Relaxed structures: NiSb on Cd2SeTe(110)

The contact is strained to fit the semiconductor's face, in one or more orientations, and the learned potential PET-MAD chose the terminations. DFT then relaxed each cell, with the semiconductor's middle held.

A periodic cell with two interfaces (Cd24Ni18Sb22Se12Te10), relaxed in r2SCAN:
86
Lattice="0 6.3242 0 -9.0015 0 0 -1.4594 2.1476 38.5987" pbc="T T T"
Te -6.751 1.581 0
Te -2.25 1.581 0
Cd -4.501 6.213 0
Cd 0 6.213 0
Cd -6.751 3.273 2.25
Cd -2.25 3.273 2.25
Se -9.002 4.744 2.25
Se -4.501 4.744 2.25
Te -6.751 1.581 4.5
Te -2.25 1.581 4.5
Cd -9.002 6.213 4.5
Cd -4.501 6.213 4.5
Se -9.007 4.677 6.675
Cd -2.279 3.238 6.784
Cd -6.71 3.275 6.756
Se -4.486 4.764 6.757
Cd -9.052 6.177 8.847
Te -6.777 1.535 8.969
Cd -4.465 6.275 8.989
Te -2.224 1.623 9.09
Cd -6.904 3.359 11.073
Se -4.487 4.541 11.058
Se -8.978 4.981 11.179
Cd -2.037 3.345 11.359
Sb -1.503 0.953 13.518
Sb -7.857 2.333 13.638
Cd -4.619 5.099 13.572
Sb -1.803 3.878 14.446
Sb -7.49 5.805 14.52
Sb -4.661 1.749 14.569
Ni -8.49 3.752 15.712
Ni -0.831 5.943 15.697
Ni -2.367 1.766 15.822
Ni -3.932 3.83 15.842
Ni -6.905 1.66 15.907
Ni -5.339 5.981 15.917
Sb -6.183 3.837 17.01
Sb -3.085 5.945 17.026
Sb -9.158 1.681 17.09
Sb -9.137 4.845 17.99
Sb -3.143 2.768 18.057
Sb -6.138 7.005 18.117
Ni -0.904 2.749 19.312
Ni -5.378 2.783 19.303
Ni -6.889 4.883 19.273
Ni -2.365 4.89 19.263
Ni -8.427 6.951 19.322
Ni -3.871 6.99 19.323
Sb -7.644 2.773 20.492
Sb -4.641 4.886 20.524
Sb -1.641 6.964 20.619
Sb -1.648 3.81 21.516
Sb -4.584 1.725 21.585
Sb -7.685 5.934 21.574
Ni -6.852 1.754 22.682
Ni -8.4 3.779 22.702
Ni -3.868 3.893 22.758
Ni -5.432 5.937 22.752
Ni -2.325 1.719 22.89
Ni -0.985 5.848 22.934
Sb -6.153 3.847 24.022
Sb -8.995 1.607 24.078
Sb -3.301 6 24.167
Sb -9.359 4.41 24.988
Cd -6.117 7.22 25.03
Sb -3.025 3.028 25.053
Cd -3.529 5.5 27.228
Se -1.459 7.122 27.418
Cd -8.405 5.478 27.528
Se -5.988 6.666 27.546
Te -3.705 3.765 29.493
Cd -5.945 2.09 29.603
Te -8.258 3.672 29.643
Cd -1.532 1.996 29.751
Cd -8.182 5.426 31.845
Cd -3.752 5.376 31.807
Se -5.953 6.91 31.841
Se -1.48 6.821 31.924
Cd -5.96 2.037 34.098
Cd -1.459 2.037 34.098
Te -8.21 3.728 34.098
Te -3.71 3.728 34.098
Cd -8.21 5.421 36.349
Cd -3.71 5.421 36.349
Se -5.96 6.891 36.349
Se -1.459 6.891 36.349
